Relaxed structures: Fm-3m NaBr(110) on Pnnm InS(101)

5 cells of NaBr(110) on 2 of InS(101), with [001] along [10-1]; the film is strained by +2.8% and +1.6% in the plane and −1.6% along its normal. The learned potential PET-MAD placed the film on the substrate, for up to three pairs of terminations. DFT then relaxed up to 6 Å on each side of the interface, with the rest of the substrate held and the rest of the film rigid, and the same atoms of each slab alone.

The interface (45 Br, 64 In, 45 Na and 64 S atoms), relaxed in r2SCAN+rVV10:
218
Lattice="5.9813 0 0 0 21.3998 0 0 0 53.76" pbc="T T F"
S 0.596 3.794 6.93
S 0.596 14.494 6.93
S 3.587 1.556 6.972
S 0.738 7.026 7.041
S 3.728 9.033 7.044
S 3.587 12.256 6.972
S 0.738 17.726 7.041
S 3.728 19.733 7.044
In 3.274 6.56 7.179
In 0.283 9.495 7.173
In 3.274 17.26 7.179
In 0.283 20.195 7.173
In 1.133 1.46 7.341
In 4.133 3.897 7.338
In 1.133 12.16 7.341
In 4.133 14.597 7.338
In 0.435 6.563 9.57
In 3.429 9.486 9.578
In 0.435 17.263 9.57
In 3.429 20.186 9.578
S 0.762 1.569 9.938
S 3.756 3.79 9.938
S 3.869 7.008 9.946
S 0.878 9.044 9.943
S 0.762 12.269 9.938
S 3.756 14.49 9.938
S 3.869 17.708 9.946
S 0.878 19.744 9.943
In 4.206 1.359 10.229
In 1.222 3.999 10.24
In 4.206 12.059 10.229
In 1.222 14.699 10.24
In 3.679 6.625 12.503
In 0.689 9.425 12.503
In 3.679 17.325 12.503
In 0.689 20.125 12.503
S 4.036 1.636 12.818
S 1.046 3.714 12.818
S 4.036 12.336 12.818
S 1.046 14.414 12.818
S 1.173 6.986 12.929
S 4.163 9.064 12.929
S 1.173 17.686 12.929
S 4.163 19.764 12.929
In 1.529 1.275 13.244
In 4.52 4.075 13.244
In 1.529 11.975 13.244
In 4.52 14.775 13.244
In 1.065 6.625 15.47
In 4.056 9.425 15.47
In 1.065 17.325 15.47
In 4.056 20.125 15.47
S 1.422 1.636 15.784
S 4.413 3.714 15.784
S 1.422 12.336 15.784
S 4.413 14.414 15.784
S 4.54 6.986 15.896
S 1.549 9.064 15.896
S 4.54 17.686 15.896
S 1.549 19.764 15.896
In 4.896 1.275 16.211
In 1.906 4.075 16.211
In 4.896 11.975 16.211
In 1.906 14.775 16.211
In 4.432 6.625 18.437
In 1.442 9.425 18.437
In 4.432 17.325 18.437
In 1.442 20.125 18.437
S 4.789 1.636 18.751
S 1.798 3.714 18.751
S 4.789 12.336 18.751
S 1.798 14.414 18.751
S 1.925 6.986 18.863
S 4.916 9.064 18.863
S 1.925 17.686 18.863
S 4.916 19.764 18.863
In 2.282 1.275 19.177
In 5.273 4.075 19.177
In 2.282 11.975 19.177
In 5.273 14.775 19.177
In 1.818 6.625 21.404
In 4.809 9.425 21.404
In 1.818 17.325 21.404
In 4.809 20.125 21.404
S 2.175 1.636 21.718
S 5.165 3.714 21.718
S 2.175 12.336 21.718
S 5.165 14.414 21.718
S 5.292 6.986 21.83
S 2.301 9.064 21.83
S 5.292 17.686 21.83
S 2.301 19.764 21.83
In 5.649 1.275 22.144
In 2.658 4.075 22.144
In 5.649 11.975 22.144
In 2.658 14.775 22.144
In 2.155 9.387 24.352
In 2.094 20.067 24.36
In 5.203 6.7 24.517
In 5.104 17.367 24.452
S 5.528 19.83 24.602
S 5.446 1.609 24.685
S 2.432 3.656 24.715
S 2.65 6.97 24.726
S 5.623 9.168 24.677
S 5.548 12.332 24.678
S 2.531 14.347 24.722
S 2.572 17.664 24.809
In 5.959 14.793 25.025
In 2.934 1.203 25.095
In 5.844 4.059 25.078
In 3.072 11.876 25.125
In 5.179 20.007 27.148
In 2.315 6.807 27.268
In 5.412 9.312 27.288
S 5.814 6.889 27.431
In 3.174 14.871 27.356
In 2.147 17.47 27.437
S 5.65 17.62 27.477
S 2.67 1.623 27.64
In 2.932 4.109 27.565
S 5.708 14.388 27.562
In 0.194 1.121 27.726
S 5.531 3.577 27.669
S 2.845 12.387 27.663
In 0.336 11.925 27.827
S 2.992 9.089 27.889
S 2.832 19.766 27.968
Na 4.554 17.214 30.242
Na 3.546 21.349 30.311
Br 0.616 0.215 30.459
Br 1.769 4.245 30.466
Na 4.815 4.29 30.538
Na 3.754 8.463 30.546
Br 0.67 12.57 30.546
Na 3.662 12.616 30.528
Br 1.492 17.024 30.536
Br 0.751 8.506 30.627
Br 4.086 14.886 32.326
Na 1.114 19.205 32.411
Br 4.114 19.242 32.366
Br 4.148 2.096 32.455
Na 1.196 2.154 32.52
Br 4.178 6.338 32.517
Na 1.2 6.39 32.489
Br 3.853 10.607 32.529
Na 1.079 14.925 32.451
Na 0.871 10.519 32.585
Br 1.092 4.226 34.533
Na 4.077 4.202 34.54
Br 1.054 12.787 34.504
Na 4.05 12.795 34.522
Br 1.067 17.057 34.51
Na 4.053 17.056 34.457
Br 1.157 21.326 34.488
Na 4.156 21.334 34.496
Br 1.088 8.467 34.609
Na 4.081 8.47 34.568
Na 1.093 2.07 36.577
Br 4.084 2.07 36.577
Na 1.093 6.35 36.577
Br 4.084 6.35 36.577
Na 1.093 10.63 36.577
Br 4.084 10.63 36.577
Na 1.093 14.91 36.577
Br 4.084 14.91 36.577
Na 1.093 19.19 36.577
Br 4.084 19.19 36.577
Br 1.093 4.21 38.627
Na 4.084 4.21 38.627
Br 1.093 8.49 38.627
Na 4.084 8.49 38.627
Br 1.093 12.77 38.627
Na 4.084 12.77 38.627
Br 1.093 17.05 38.627
Na 4.084 17.05 38.627
Br 1.093 21.33 38.627
Na 4.084 21.33 38.627
Na 1.093 2.07 40.676
Br 4.084 2.07 40.676
Na 1.093 6.35 40.676
Br 4.084 6.35 40.676
Na 1.093 10.63 40.676
Br 4.084 10.63 40.676
Na 1.093 14.91 40.676
Br 4.084 14.91 40.676
Na 1.093 19.19 40.676
Br 4.084 19.19 40.676
Br 1.094 4.208 42.74
Na 4.081 4.212 42.697
Br 1.094 8.488 42.74
Na 4.081 8.492 42.697
Br 1.094 12.768 42.74
Na 4.081 12.772 42.697
Br 1.094 17.048 42.74
Na 4.081 17.052 42.697
Br 1.094 21.328 42.74
Na 4.081 21.332 42.697
Br 4.087 2.072 44.75
Br 4.087 6.352 44.75
Br 4.087 10.632 44.75
Br 4.087 14.912 44.75
Br 4.087 19.192 44.75
Na 1.101 2.072 44.876
Na 1.101 6.352 44.876
Na 1.101 10.632 44.876
Na 1.101 14.912 44.876
Na 1.101 19.192 44.876
Na 4.088 4.213 46.625
Na 4.088 8.492 46.625
Na 4.088 12.772 46.625
Na 4.088 17.052 46.625
Na 4.088 21.332 46.625
Br 1.098 4.209 46.847
Br 1.098 8.489 46.847
Br 1.098 12.769 46.847
Br 1.098 17.049 46.847
Br 1.098 21.329 46.847

The strained slab of Fm-3m NaBr(110) alone (45 Br and 45 Na atoms), relaxed in r2SCAN+rVV10:
90
Lattice="5.9813 0 0 0 21.3998 0 0 0 30.24" pbc="T T F"
Br 1.097 4.19 6.9
Br 1.113 8.47 6.899
Br 1.101 12.753 6.898
Br 1.099 17.032 6.901
Br 1.108 21.308 6.899
Na 4.079 4.197 7.116
Na 4.113 8.479 7.114
Na 4.092 12.761 7.115
Na 4.083 17.038 7.116
Na 4.104 21.316 7.117
Na 1.104 2.051 8.861
Na 1.106 6.333 8.863
Na 1.108 10.613 8.857
Na 1.101 14.894 8.866
Na 1.102 19.169 8.864
Br 4.091 2.057 8.996
Br 4.093 6.338 8.996
Br 4.094 10.618 8.995
Br 4.089 14.898 8.998
Br 4.091 19.177 8.998
Br 1.102 4.194 11.011
Br 1.1 8.476 11.011
Br 1.102 12.757 11.009
Br 1.101 17.035 11.014
Br 1.099 21.314 11.011
Na 4.091 4.196 11.053
Na 4.085 8.478 11.052
Na 4.093 12.756 11.052
Na 4.093 17.037 11.053
Na 4.09 21.317 11.051
Na 1.101 2.056 13.071
Br 4.091 2.056 13.071
Na 1.101 6.336 13.071
Br 4.091 6.336 13.071
Na 1.101 10.616 13.071
Br 4.091 10.616 13.071
Na 1.101 14.896 13.071
Br 4.091 14.896 13.071
Na 1.101 19.176 13.071
Br 4.091 19.176 13.071
Br 1.101 4.196 15.121
Na 4.091 4.196 15.121
Br 1.101 8.476 15.121
Na 4.091 8.476 15.121
Br 1.101 12.756 15.121
Na 4.091 12.756 15.121
Br 1.101 17.036 15.121
Na 4.091 17.036 15.121
Br 1.101 21.316 15.121
Na 4.091 21.316 15.121
Na 1.101 2.056 17.171
Br 4.091 2.056 17.171
Na 1.101 6.336 17.171
Br 4.091 6.336 17.171
Na 1.101 10.616 17.171
Br 4.091 10.616 17.171
Na 1.101 14.896 17.171
Br 4.091 14.896 17.171
Na 1.101 19.176 17.171
Br 4.091 19.176 17.171
Br 1.102 4.194 19.234
Na 4.088 4.198 19.191
Br 1.102 8.474 19.234
Na 4.088 8.477 19.191
Br 1.102 12.754 19.234
Na 4.088 12.758 19.191
Br 1.102 17.034 19.234
Na 4.088 17.037 19.191
Br 1.102 21.314 19.234
Na 4.088 21.317 19.191
Br 4.095 2.058 21.245
Br 4.095 6.338 21.245
Br 4.095 10.618 21.245
Br 4.095 14.898 21.245
Br 4.095 19.178 21.245
Na 1.109 2.058 21.37
Na 1.109 6.338 21.37
Na 1.109 10.618 21.37
Na 1.109 14.898 21.37
Na 1.109 19.178 21.37
Na 4.096 4.198 23.12
Na 4.096 8.478 23.12
Na 4.096 12.758 23.12
Na 4.096 17.038 23.12
Na 4.096 21.318 23.12
Br 1.106 4.195 23.342
Br 1.106 8.475 23.342
Br 1.106 12.755 23.342
Br 1.106 17.035 23.342
Br 1.106 21.315 23.342
